Relaxed structures from a DFT study of interstitial C at the coincidence interface of tetragonal MoSi2(110) with N-terminated TiN(111)

They can include metastable forms and reference structures, such as a clean host or a free molecule. Learned potentials proposed many of the starting structures, and made any amorphous part.

A periodic cell (CMo26N36Si52Ti27), relaxed in r2SCAN with the first 30 atoms held:
142
Lattice="9.0347 0 0 4.4959 7.8367 0 1.022 0.5919 23.6454" pbc="T T T"
Ti 1.481 0.875 19.153
Ti 4.508 0.895 19.246
Ti 7.517 0.874 19.198
Ti 2.994 3.488 19.2
Ti 5.972 3.499 19.177
Ti 9.009 3.476 19.153
Ti 4.486 6.066 19.177
Ti 10.533 6.091 19.246
Ti 7.482 6.087 19.255
N 4.514 2.606 20.216
N 9.011 5.101 20.225
N 6.029 5.245 20.211
N 12.02 5.245 20.216
N 7.388 7.903 20.225
N 10.524 2.616 20.314
N 10.594 7.89 20.313
N 7.52 2.629 20.369
N 13.536 7.84 20.369
Mo 9.047 1.76 21.849
Si 6.799 3.035 22.034
Si 11.227 3.023 22.005
Si 9.047 4.551 21.963
Si 13.53 7.013 22.034
Si 6.929 8.209 21.963
Si 11.17 8.223 22.036
Mo 4.515 1.828 22.251
Mo 6.718 5.645 22.257
Mo 11.346 5.633 22.251
Si 4.536 4.381 22.397
Si 8.975 6.952 22.472
Si 9.086 1.795 0.648
Si 6.898 0.528 0.704
Mo 6.865 3.108 0.742
Mo 4.58 7.051 0.74
Si 2.343 0.538 0.759
Si 4.606 1.806 0.766
Mo 2.326 3.111 0.814
Si 4.62 4.441 0.816
Si 9.137 4.407 0.761
Si 11.362 5.738 0.765
Mo 9.13 7.053 0.815
Si 6.824 5.718 0.854
Mo 3.468 1.16 3.034
Mo 7.984 1.166 3.014
Si 5.746 2.478 3.001
Si 10.241 2.474 3.021
Si 3.43 3.762 3.028
Si 7.966 3.76 3.01
Mo 5.71 5.082 3.036
Mo 10.227 5.087 3.037
Si 7.992 6.403 3.035
Si 12.499 6.405 2.994
Si 5.683 7.694 3.007
Si 10.224 7.695 3.037
Si 2.339 0.527 5.263
Si 6.864 0.528 5.277
Si 4.573 1.818 5.265
Si 9.082 1.818 5.286
Mo 2.314 3.124 5.29
Mo 6.841 3.127 5.283
Si 4.579 4.437 5.284
Si 9.104 4.437 5.281
Si 6.817 5.729 5.276
Si 11.332 5.731 5.28
Mo 4.558 7.044 5.273
Mo 9.088 7.049 5.289
Mo 3.443 1.179 7.521
Si 5.72 2.499 7.519
Mo 5.687 5.087 7.526
Mo 10.206 5.084 7.542
Si 7.954 6.391 7.514
Si 5.639 7.686 7.459
Si 10.215 7.712 7.542
Mo 7.965 1.174 7.574
Si 10.205 2.476 7.591
Si 3.413 3.773 7.555
Si 7.955 3.787 7.574
Si 12.463 6.391 7.553
Si 2.258 0.329 9.564
Mo 9.048 7.106 9.708
Si 4.677 1.854 9.766
Mo 2.325 3.158 9.82
Mo 6.781 3.186 9.791
Si 4.544 4.455 9.768
Si 6.831 5.709 9.776
Si 11.29 5.761 9.787
Mo 4.579 6.984 9.775
Si 6.839 0.49 9.874
Si 9.079 4.562 9.852
Si 8.972 1.779 9.952
C 3.28 1.281 10.847
Mo 1.487 1.024 11.842
Mo 9.039 3.311 11.993
Si 6.06 3.511 12.147
Si 3.087 3.614 12.159
Si 4.572 6.194 12.151
Si 9.092 6.941 12.176
N 4.543 2.853 12.964
N 5.897 5.167 12.994
N 12.242 5.218 12.986
N 7.364 2.71 13.114
N 10.795 2.764 13.089
N 9.059 5.328 13.087
N 13.62 7.683 13.143
N 7.626 7.714 13.159
N 10.381 7.747 13.203
Ti 9.054 1.74 14.132
Ti 6.027 1.662 14.25
Ti 11.94 7.022 14.24
Ti 3.058 1.671 14.295
Ti 7.607 4.415 14.292
Ti 10.512 4.414 14.314
Ti 6.136 6.974 14.314
Ti 4.537 4.38 14.473
Ti 9.016 6.951 14.585
N 7.539 0.877 15.439
N 1.518 0.881 15.457
N 3.024 3.494 15.522
N 6.028 3.489 15.523
N 9.045 3.479 15.472
N 4.517 6.105 15.531
N 4.531 0.91 15.553
N 7.499 6.075 15.588
N 10.579 6.084 15.554
Ti 4.516 2.614 16.747
Ti 7.515 2.6 16.672
Ti 10.56 2.619 16.666
Ti 6.054 5.231 16.746
Ti 13.53 7.835 16.674
Ti 9.03 5.242 16.763
Ti 12.04 5.236 16.755
Ti 7.526 7.837 16.757
Ti 10.518 7.832 16.761
N 6.042 1.746 17.95
N 9.021 1.739 17.929
N 2.995 1.751 17.942
N 7.527 4.334 17.94
N 10.533 4.341 17.943
N 5.991 6.983 17.937
N 4.503 4.355 17.969
N 9.024 6.97 18.011
N 12.04 6.992 17.95

A periodic cell (CMo26N36Si52Ti27), relaxed in r2SCAN with the first 30 atoms held:
142
Lattice="9.0347 0 0 4.4959 7.8367 0 1.022 0.5919 23.6454" pbc="T T T"
Ti 1.481 0.875 19.153
Ti 4.508 0.895 19.246
Ti 7.517 0.874 19.198
Ti 2.994 3.488 19.2
Ti 5.972 3.499 19.177
Ti 9.009 3.476 19.153
Ti 4.486 6.066 19.177
Ti 10.533 6.091 19.246
Ti 7.482 6.087 19.255
N 4.514 2.606 20.216
N 9.011 5.101 20.225
N 6.029 5.245 20.211
N 12.02 5.245 20.216
N 7.388 7.903 20.225
N 10.524 2.616 20.314
N 10.594 7.89 20.313
N 7.52 2.629 20.369
N 13.536 7.84 20.369
Mo 9.047 1.76 21.849
Si 6.799 3.035 22.034
Si 11.227 3.023 22.005
Si 9.047 4.551 21.963
Si 13.53 7.013 22.034
Si 6.929 8.209 21.963
Si 11.17 8.223 22.036
Mo 4.515 1.828 22.251
Mo 6.718 5.645 22.257
Mo 11.346 5.633 22.251
Si 4.536 4.381 22.397
Si 8.975 6.952 22.472
Si 6.887 0.535 0.726
Si 9.077 1.802 0.662
Si 2.333 0.544 0.77
Si 4.595 1.813 0.779
Mo 2.316 3.119 0.825
Mo 6.854 3.115 0.758
Si 4.61 4.449 0.827
Si 9.128 4.415 0.774
Si 11.352 5.745 0.779
Mo 4.569 7.059 0.755
Mo 9.119 7.059 0.828
Si 6.814 5.726 0.865
Mo 7.964 1.179 3.037
Si 5.725 2.491 3.023
Si 10.222 2.488 3.042
Si 3.411 3.776 3.049
Si 7.947 3.774 3.036
Si 12.481 6.419 3.023
Si 5.664 7.708 3.034
Mo 3.447 1.174 3.06
Mo 5.692 5.096 3.056
Mo 10.209 5.1 3.06
Si 7.972 6.416 3.056
Si 10.203 7.708 3.063
Si 2.307 0.546 5.304
Si 6.835 0.545 5.309
Si 4.538 1.835 5.305
Si 9.055 1.834 5.315
Mo 2.282 3.15 5.325
Mo 6.811 3.144 5.313
Si 4.55 4.458 5.309
Si 9.079 4.46 5.32
Si 6.79 5.752 5.307
Si 11.305 5.752 5.316
Mo 4.534 7.068 5.312
Mo 9.062 7.064 5.321
Mo 5.648 5.111 7.544
Mo 3.402 1.191 7.572
Mo 7.925 1.199 7.602
Si 5.665 2.51 7.564
Si 10.171 2.5 7.628
Si 3.373 3.8 7.593
Si 7.912 3.811 7.586
Mo 10.166 5.13 7.625
Si 7.918 6.431 7.559
Si 12.427 6.424 7.602
Si 5.63 7.711 7.559
Si 10.165 7.735 7.583
Si 2.26 0.499 9.762
Si 4.534 1.895 9.795
Mo 2.301 3.148 9.839
Mo 6.731 3.209 9.784
Si 4.521 4.458 9.784
Si 6.744 5.746 9.755
Mo 4.532 7.01 9.8
Si 6.775 0.577 9.865
Si 8.97 4.554 9.854
Mo 8.962 7.14 9.863
Si 8.925 1.789 9.958
Si 11.304 5.766 9.951
C 7.89 7.77 11.588
Mo 1.321 0.999 11.931
Mo 9.03 3.294 11.96
Si 10.019 6.462 11.972
Si 3.077 3.508 12.141
Si 6.062 3.506 12.14
Si 4.537 6.133 12.139
N 7.611 7.837 12.857
N 4.557 2.806 12.959
N 12.249 5.141 12.996
N 5.901 5.164 12.981
N 9.219 5.285 13.035
N 7.364 2.711 13.11
N 10.77 2.74 13.113
N 13.554 7.646 13.121
N 10.529 7.674 13.136
Ti 6.048 1.608 14.208
Ti 9.043 1.745 14.158
Ti 7.637 4.428 14.258
Ti 6.086 6.976 14.312
Ti 12.048 6.987 14.321
Ti 3.062 1.741 14.355
Ti 10.557 4.374 14.37
Ti 9.033 6.937 14.392
Ti 4.559 4.352 14.462
N 7.548 0.871 15.448
N 1.515 0.881 15.459
N 4.555 0.874 15.492
N 3.04 3.467 15.53
N 6.054 3.48 15.504
N 9.048 3.476 15.466
N 4.553 6.1 15.522
N 7.533 6.091 15.524
N 10.566 6.088 15.534
Ti 4.53 2.603 16.739
Ti 7.525 2.6 16.666
Ti 10.558 2.608 16.677
Ti 6.065 5.249 16.719
Ti 9.03 5.253 16.73
Ti 7.556 7.824 16.707
Ti 10.503 7.826 16.726
Ti 13.542 7.839 16.684
Ti 12.064 5.212 16.756
N 3.008 1.74 17.933
N 6.048 1.736 17.942
N 9.023 1.739 17.934
N 7.535 4.338 17.926
N 10.533 4.346 17.935
N 6.011 6.981 17.927
N 12.04 6.987 17.942
N 4.518 4.352 17.964
N 9.024 6.97 17.988

A periodic cell (CMo26N36Si52Ti27), relaxed in r2SCAN with the first 30 atoms held:
142
Lattice="9.0347 0 0 4.4959 7.8367 0 1.022 0.5919 23.6454" pbc="T T T"
Ti 1.481 0.875 19.153
Ti 4.508 0.895 19.246
Ti 7.517 0.874 19.198
Ti 2.994 3.488 19.2
Ti 5.972 3.499 19.177
Ti 9.009 3.476 19.153
Ti 4.486 6.066 19.177
Ti 10.533 6.091 19.246
Ti 7.482 6.087 19.255
N 4.514 2.606 20.216
N 9.011 5.101 20.225
N 6.029 5.245 20.211
N 12.02 5.245 20.216
N 7.388 7.903 20.225
N 10.524 2.616 20.314
N 10.594 7.89 20.313
N 7.52 2.629 20.369
N 13.536 7.84 20.369
Mo 9.047 1.76 21.849
Si 6.799 3.035 22.034
Si 11.227 3.023 22.005
Si 9.047 4.551 21.963
Si 13.53 7.013 22.034
Si 6.929 8.209 21.963
Si 11.17 8.223 22.036
Mo 4.515 1.828 22.251
Mo 6.718 5.645 22.257
Mo 11.346 5.633 22.251
Si 4.536 4.381 22.397
Si 8.975 6.952 22.472
Si 6.92 0.532 0.707
Si 9.109 1.8 0.654
Mo 6.886 3.113 0.739
Mo 4.603 7.055 0.739
Si 2.364 0.543 0.766
Si 4.628 1.81 0.766
Mo 2.348 3.117 0.816
Si 4.639 4.444 0.818
Si 9.158 4.411 0.766
Si 11.384 5.744 0.767
Mo 9.152 7.057 0.81
Si 6.846 5.722 0.858
Mo 3.51 1.168 3.034
Mo 8.026 1.175 3.012
Si 5.784 2.485 3.007
Si 10.281 2.481 3.029
Si 3.472 3.769 3.032
Si 8.006 3.768 3.016
Mo 5.751 5.09 3.034
Mo 10.268 5.098 3.036
Si 8.033 6.413 3.038
Si 12.543 6.415 3.006
Si 5.727 7.704 3.015
Si 10.265 7.706 3.037
Si 2.395 0.539 5.287
Si 6.928 0.543 5.281
Si 4.629 1.827 5.286
Si 9.147 1.826 5.294
Mo 2.374 3.132 5.28
Mo 6.897 3.139 5.281
Si 4.64 4.449 5.287
Si 9.162 4.448 5.29
Si 6.88 5.746 5.268
Si 11.393 5.744 5.279
Mo 4.629 7.059 5.282
Mo 9.146 7.067 5.284
Si 3.469 3.777 7.526
Mo 5.76 5.11 7.506
Mo 10.281 5.098 7.526
Si 8.023 6.408 7.517
Si 12.539 6.431 7.543
Si 10.298 7.718 7.527
Mo 3.524 1.203 7.561
Mo 8.058 1.186 7.56
Si 5.793 2.497 7.551
Si 10.279 2.491 7.616
Si 8.028 3.794 7.574
Si 5.763 7.721 7.567
Si 4.517 4.669 9.578
Mo 9.167 7.048 9.67
Si 2.474 0.451 9.843
Si 6.957 0.517 9.842
Si 4.751 1.647 9.766
Mo 2.393 3.175 9.809
Mo 6.893 3.17 9.756
Si 9.144 4.527 9.815
Si 6.914 5.743 9.78
Si 11.342 5.779 9.822
Mo 4.66 7.036 9.793
Si 9.108 1.819 9.974
C 4.684 3.266 10.714
Mo 1.398 0.932 12.024
Mo 8.959 3.376 12.023
Si 4.524 6.115 12.132
Si 9.104 7.007 12.107
Si 3.125 3.475 12.157
Si 5.932 3.462 12.161
N 12.224 5.113 12.942
N 5.834 5.096 12.975
N 9.024 5.337 13.049
N 7.287 2.691 13.1
N 10.703 2.738 13.094
N 13.51 7.628 13.116
N 7.614 7.771 13.058
N 4.477 2.721 13.186
N 10.374 7.749 13.199
Ti 8.994 1.738 14.108
Ti 11.935 6.999 14.246
Ti 5.978 1.635 14.253
Ti 3.03 1.667 14.308
Ti 7.579 4.391 14.257
Ti 10.481 4.401 14.297
Ti 6.076 7.014 14.27
Ti 4.493 4.357 14.504
Ti 8.956 6.934 14.511
N 7.508 0.86 15.442
N 1.474 0.865 15.47
N 2.982 3.487 15.542
N 5.997 3.485 15.542
N 9.005 3.471 15.461
N 4.485 6.095 15.53
N 10.53 6.077 15.54
N 4.497 0.883 15.554
N 7.465 6.071 15.564
Ti 7.487 2.597 16.677
Ti 10.514 2.608 16.665
Ti 6.028 5.246 16.731
Ti 13.497 7.818 16.679
Ti 4.485 2.6 16.763
Ti 9.009 5.233 16.756
Ti 12.001 5.232 16.764
Ti 7.506 7.828 16.767
Ti 10.483 7.813 16.755
N 2.976 1.744 17.944
N 6.025 1.738 17.949
N 9.001 1.737 17.93
N 7.509 4.332 17.931
N 10.512 4.337 17.939
N 5.978 6.979 17.938
N 4.491 4.355 17.966
N 9 6.964 18.003
N 12.02 6.985 17.952

A periodic cell (CMo26N36Si52Ti27), relaxed in r2SCAN with the first 30 atoms held:
142
Lattice="9.0347 0 0 4.4959 7.8367 0 1.022 0.5919 23.6454" pbc="T T T"
Ti 1.481 0.875 19.153
Ti 4.508 0.895 19.246
Ti 7.517 0.874 19.198
Ti 2.994 3.488 19.2
Ti 5.972 3.499 19.177
Ti 9.009 3.476 19.153
Ti 4.486 6.066 19.177
Ti 10.533 6.091 19.246
Ti 7.482 6.087 19.255
N 4.514 2.606 20.216
N 9.011 5.101 20.225
N 6.029 5.245 20.211
N 12.02 5.245 20.216
N 7.388 7.903 20.225
N 10.524 2.616 20.314
N 10.594 7.89 20.313
N 7.52 2.629 20.369
N 13.536 7.84 20.369
Mo 9.047 1.76 21.849
Si 6.799 3.035 22.034
Si 11.227 3.023 22.005
Si 9.047 4.551 21.963
Si 13.53 7.013 22.034
Si 6.929 8.209 21.963
Si 11.17 8.223 22.036
Mo 4.515 1.828 22.251
Mo 6.718 5.645 22.257
Mo 11.346 5.633 22.251
Si 4.536 4.381 22.397
Si 8.975 6.952 22.472
Si 6.909 0.522 0.722
Si 9.098 1.79 0.662
Mo 6.876 3.103 0.75
Si 2.354 0.534 0.772
Si 4.616 1.802 0.775
Mo 2.337 3.107 0.822
Si 4.63 4.435 0.825
Si 9.148 4.403 0.772
Si 11.373 5.734 0.775
Mo 4.592 7.046 0.75
Mo 9.141 7.048 0.82
Si 6.836 5.713 0.864
Mo 3.488 1.151 3.049
Mo 8.005 1.157 3.029
Si 5.763 2.467 3.021
Si 10.26 2.463 3.043
Si 3.451 3.752 3.043
Si 7.986 3.75 3.028
Mo 5.731 5.073 3.049
Mo 10.248 5.079 3.05
Si 12.522 6.397 3.022
Si 5.706 7.687 3.028
Si 8.014 6.395 3.054
Si 10.244 7.687 3.054
Si 2.366 0.512 5.298
Si 6.897 0.515 5.3
Si 4.601 1.802 5.305
Si 9.11 1.798 5.335
Mo 2.343 3.111 5.307
Mo 6.866 3.113 5.301
Si 4.61 4.424 5.302
Si 9.135 4.424 5.298
Si 6.848 5.72 5.298
Si 11.366 5.72 5.305
Mo 4.596 7.033 5.301
Mo 9.121 7.037 5.311
Mo 5.729 5.071 7.535
Si 7.991 6.382 7.542
Mo 3.483 1.144 7.565
Mo 8.019 1.165 7.594
Si 5.757 2.463 7.572
Si 10.249 2.457 7.605
Si 3.448 3.751 7.567
Si 7.983 3.765 7.585
Mo 10.239 5.078 7.566
Si 12.515 6.394 7.572
Si 5.717 7.677 7.585
Si 10.26 7.696 7.574
Si 4.591 4.413 9.747
Si 2.422 0.452 9.83
Si 4.602 1.819 9.767
Mo 2.366 3.124 9.824
Mo 6.804 3.171 9.796
Si 9.111 4.502 9.831
Si 6.838 5.714 9.76
Si 11.381 5.713 9.768
Mo 4.616 6.951 9.796
Mo 9.142 7.049 9.811
Si 9.041 1.757 9.962
Si 6.873 0.502 10.198
C 10.368 7.758 11.718
Mo 1.352 0.963 11.985
Mo 9.021 3.319 11.985
Si 8.416 6.628 11.993
Si 3.052 3.521 12.137
Si 6.052 3.501 12.136
Si 4.528 6.134 12.137
N 4.534 2.816 12.961
N 5.87 5.153 12.991
N 12.213 5.158 12.962
N 8.931 5.323 13.047
N 7.541 7.725 13.047
N 10.445 7.802 13.015
N 7.356 2.711 13.11
N 10.737 2.74 13.104
N 13.526 7.657 13.111
Ti 9.023 1.746 14.138
Ti 3.043 1.681 14.298
Ti 6.03 1.75 14.313
Ti 7.56 4.394 14.335
Ti 10.487 4.428 14.3
Ti 6.054 6.997 14.336
Ti 12.032 6.985 14.313
Ti 4.508 4.364 14.449
Ti 9.001 6.966 14.443
N 1.497 0.885 15.467
N 4.522 0.897 15.513
N 7.533 0.884 15.456
N 2.992 3.486 15.505
N 6.013 3.484 15.524
N 9.027 3.484 15.467
N 4.494 6.107 15.524
N 10.542 6.102 15.514
N 7.5 6.097 15.557
Ti 4.506 2.609 16.736
Ti 7.513 2.607 16.688
Ti 10.533 2.62 16.66
Ti 6.021 5.24 16.719
Ti 12.018 5.237 16.738
Ti 9.032 5.26 16.733
Ti 7.535 7.843 16.734
Ti 10.486 7.826 16.72
Ti 13.514 7.847 16.688
N 2.988 1.749 17.935
N 6.03 1.743 17.944
N 9.015 1.742 17.938
N 7.52 4.346 17.929
N 10.518 4.347 17.934
N 5.992 6.986 17.929
N 12.026 6.989 17.944
N 4.496 4.357 17.962
N 9.015 6.975 17.992

A periodic cell (CMo26N36Si52Ti27), relaxed in r2SCAN with the first 30 atoms held:
142
Lattice="9.0347 0 0 4.4959 7.8367 0 1.022 0.5919 23.6454" pbc="T T T"
Ti 1.481 0.875 19.153
Ti 4.508 0.895 19.246
Ti 7.517 0.874 19.198
Ti 2.994 3.488 19.2
Ti 5.972 3.499 19.177
Ti 9.009 3.476 19.153
Ti 4.486 6.066 19.177
Ti 10.533 6.091 19.246
Ti 7.482 6.087 19.255
N 4.514 2.606 20.216
N 9.011 5.101 20.225
N 6.029 5.245 20.211
N 12.02 5.245 20.216
N 7.388 7.903 20.225
N 10.524 2.616 20.314
N 10.594 7.89 20.313
N 7.52 2.629 20.369
N 13.536 7.84 20.369
Mo 9.047 1.76 21.849
Si 6.799 3.035 22.034
Si 11.227 3.023 22.005
Si 9.047 4.551 21.963
Si 13.53 7.013 22.034
Si 6.929 8.209 21.963
Si 11.17 8.223 22.036
Mo 4.515 1.828 22.251
Mo 6.718 5.645 22.257
Mo 11.346 5.633 22.251
Si 4.536 4.381 22.397
Si 8.975 6.952 22.472
Si 6.928 0.516 0.71
Si 9.115 1.784 0.658
Mo 6.893 3.095 0.741
Mo 4.61 7.039 0.742
Si 2.37 0.527 0.768
Si 4.634 1.795 0.768
Mo 2.354 3.101 0.818
Si 4.647 4.427 0.819
Si 9.164 4.395 0.766
Si 11.391 5.728 0.768
Mo 9.158 7.041 0.813
Si 6.853 5.704 0.859
Mo 3.523 1.138 3.038
Mo 8.04 1.145 3.015
Si 5.797 2.455 3.01
Si 10.295 2.452 3.033
Si 3.484 3.74 3.034
Si 8.017 3.738 3.017
Mo 5.763 5.06 3.038
Mo 10.28 5.068 3.039
Si 8.045 6.381 3.041
Si 12.555 6.385 3.008
Si 5.74 7.674 3.02
Si 10.279 7.676 3.039
Si 2.417 0.496 5.296
Si 6.946 0.497 5.287
Si 4.646 1.783 5.286
Si 9.164 1.784 5.3
Mo 2.394 3.089 5.287
Mo 6.916 3.091 5.286
Si 4.655 4.403 5.294
Si 9.182 4.402 5.289
Si 6.894 5.699 5.276
Si 11.415 5.7 5.284
Mo 4.644 7.018 5.284
Mo 9.166 7.02 5.288
Mo 5.783 5.039 7.517
Mo 10.317 5.022 7.523
Si 8.053 6.349 7.507
Si 5.772 7.655 7.543
Si 10.316 7.67 7.537
Mo 3.535 1.145 7.562
Mo 8.079 1.139 7.583
Si 5.809 2.449 7.55
Si 10.322 2.437 7.614
Si 3.505 3.715 7.565
Si 8.056 3.737 7.57
Si 12.567 6.349 7.557
Mo 9.211 6.983 9.633
Si 2.476 0.271 9.744
Si 4.662 4.42 9.706
Si 6.951 5.664 9.748
Si 6.958 0.425 9.845
Mo 6.892 3.137 9.79
Si 9.182 4.507 9.821
Si 11.393 5.717 9.795
Mo 4.694 6.934 9.776
Si 4.796 1.718 9.87
Mo 2.437 3.107 9.895
Si 9.07 1.714 10.003
C 3.809 1.897 11.545
Mo 1.627 1.117 11.885
Si 8.88 7.887 11.912
Mo 8.969 3.43 12.068
Si 6.061 3.576 12.069
Si 2.871 3.82 12.136
Si 4.577 6.248 12.146
N 4.389 2.865 12.62
N 5.828 5.142 13.003
N 12.187 5.32 12.989
N 7.29 2.727 13.105
N 10.711 2.838 13.115
N 7.519 7.744 13.138
N 13.59 7.727 13.131
N 10.261 7.915 13.122
N 9.01 5.155 13.185
Ti 8.993 1.729 14.112
Ti 11.82 7.092 14.165
Ti 5.994 1.716 14.324
Ti 7.514 4.385 14.342
Ti 8.949 6.801 14.306
Ti 6.078 6.973 14.342
Ti 2.94 1.691 14.351
Ti 10.464 4.41 14.422
Ti 4.466 4.451 14.481
N 7.5 0.897 15.428
N 1.465 0.89 15.465
N 4.476 0.897 15.533
N 2.992 3.501 15.528
N 5.966 3.499 15.525
N 8.998 3.462 15.497
N 4.471 6.108 15.519
N 10.517 6.136 15.51
N 7.48 6.098 15.562
Ti 7.475 2.594 16.694
Ti 10.531 2.61 16.696
Ti 6.034 5.214 16.747
Ti 8.997 5.275 16.748
Ti 7.518 7.84 16.732
Ti 10.474 7.836 16.717
Ti 13.495 7.842 16.666
Ti 4.474 2.664 16.752
Ti 12.008 5.243 16.759
N 2.979 1.742 17.938
N 6.015 1.743 17.944
N 8.999 1.736 17.933
N 7.513 4.344 17.944
N 10.514 4.353 17.943
N 5.977 6.99 17.925
N 12.009 7.002 17.942
N 4.486 4.367 17.975
N 9.006 6.975 17.995

A periodic cell (CMo26N36Si52Ti27), relaxed in r2SCAN with the first 30 atoms held:
142
Lattice="9.0347 0 0 4.4959 7.8367 0 1.022 0.5919 23.6454" pbc="T T T"
Ti 1.481 0.875 19.153
Ti 4.508 0.895 19.246
Ti 7.517 0.874 19.198
Ti 2.994 3.488 19.2
Ti 5.972 3.499 19.177
Ti 9.009 3.476 19.153
Ti 4.486 6.066 19.177
Ti 10.533 6.091 19.246
Ti 7.482 6.087 19.255
N 4.514 2.606 20.216
N 9.011 5.101 20.225
N 6.029 5.245 20.211
N 12.02 5.245 20.216
N 7.388 7.903 20.225
N 10.524 2.616 20.314
N 10.594 7.89 20.313
N 7.52 2.629 20.369
N 13.536 7.84 20.369
Mo 9.047 1.76 21.849
Si 6.799 3.035 22.034
Si 11.227 3.023 22.005
Si 9.047 4.551 21.963
Si 13.53 7.013 22.034
Si 6.929 8.209 21.963
Si 11.17 8.223 22.036
Mo 4.515 1.828 22.251
Mo 6.718 5.645 22.257
Mo 11.346 5.633 22.251
Si 4.536 4.381 22.397
Si 8.975 6.952 22.472
Si 6.917 0.512 0.703
Si 9.105 1.781 0.651
Mo 6.883 3.093 0.734
Mo 4.6 7.036 0.737
Si 2.359 0.524 0.761
Si 4.625 1.792 0.764
Mo 2.343 3.098 0.813
Si 4.637 4.425 0.816
Si 9.153 4.391 0.76
Si 11.381 5.725 0.765
Mo 9.149 7.038 0.81
Si 6.843 5.701 0.855
Mo 3.502 1.133 3.028
Mo 8.019 1.139 3.005
Si 5.777 2.45 3.002
Si 10.274 2.446 3.022
Si 3.465 3.734 3.027
Si 7.997 3.732 3.012
Mo 5.743 5.054 3.03
Mo 10.26 5.062 3.033
Si 8.023 6.375 3.03
Si 12.534 6.378 2.998
Si 5.719 7.668 3.011
Si 10.259 7.67 3.031
Si 2.383 0.487 5.275
Si 6.917 0.49 5.272
Si 4.622 1.78 5.271
Si 9.135 1.776 5.287
Mo 2.365 3.079 5.277
Mo 6.886 3.084 5.276
Si 4.625 4.392 5.284
Si 9.151 4.393 5.279
Si 6.861 5.688 5.267
Si 11.385 5.689 5.273
Mo 4.611 7.007 5.27
Mo 9.135 7.014 5.273
Mo 3.502 1.126 7.53
Mo 5.745 5.029 7.511
Mo 10.274 5.015 7.508
Si 8.014 6.328 7.473
Si 12.54 6.341 7.547
Si 5.732 7.64 7.51
Si 10.291 7.659 7.499
Mo 8.036 1.124 7.561
Si 5.765 2.424 7.56
Si 10.27 2.422 7.598
Si 3.467 3.713 7.557
Si 8.007 3.72 7.566
Mo 9.189 6.967 9.596
Si 2.439 0.344 9.688
Si 4.605 4.39 9.742
Si 6.903 5.647 9.702
Si 6.918 0.436 9.806
Mo 2.349 3.147 9.813
Mo 6.821 3.115 9.802
Si 9.124 4.479 9.807
Si 11.382 5.701 9.771
Mo 4.677 6.936 9.778
Si 4.63 1.758 9.906
Si 9.054 1.727 9.993
C 3.756 0.528 11.107
Mo 1.634 0.923 11.924
Mo 9.055 3.343 12.011
Si 9.367 7.005 11.995
Si 6.052 3.503 12.149
Si 3.069 3.57 12.145
Si 4.571 6.188 12.151
N 4.535 2.852 12.996
N 5.884 5.168 13.01
N 12.231 5.2 12.97
N 9.044 5.396 13.002
N 7.367 2.722 13.118
N 10.765 2.727 13.089
N 13.592 7.699 13.133
N 10.41 7.795 13.172
N 7.455 7.843 13.363
Ti 9.028 1.75 14.119
Ti 6.012 1.686 14.26
Ti 10.485 4.431 14.274
Ti 7.602 4.453 14.256
Ti 11.947 7.029 14.265
Ti 3.027 1.718 14.36
Ti 6.056 6.981 14.368
Ti 8.933 6.982 14.447
Ti 4.51 4.383 14.473
N 7.523 0.891 15.441
N 1.474 0.904 15.502
N 4.515 0.909 15.548
N 2.996 3.515 15.536
N 6.014 3.502 15.521
N 9.023 3.5 15.463
N 4.482 6.113 15.545
N 10.533 6.106 15.525
N 7.487 6.093 15.583
Ti 7.505 2.609 16.669
Ti 10.528 2.658 16.685
Ti 6.029 5.234 16.746
Ti 9.015 5.265 16.745
Ti 10.492 7.846 16.742
Ti 13.482 7.842 16.7
Ti 4.502 2.627 16.764
Ti 12.031 5.235 16.758
Ti 7.525 7.841 16.775
N 6.032 1.749 17.946
N 9.009 1.746 17.932
N 2.985 1.759 17.945
N 7.524 4.345 17.932
N 10.511 4.354 17.943
N 5.983 6.986 17.94
N 4.492 4.363 17.973
N 9.013 6.975 18.003
N 12.02 6.997 17.953
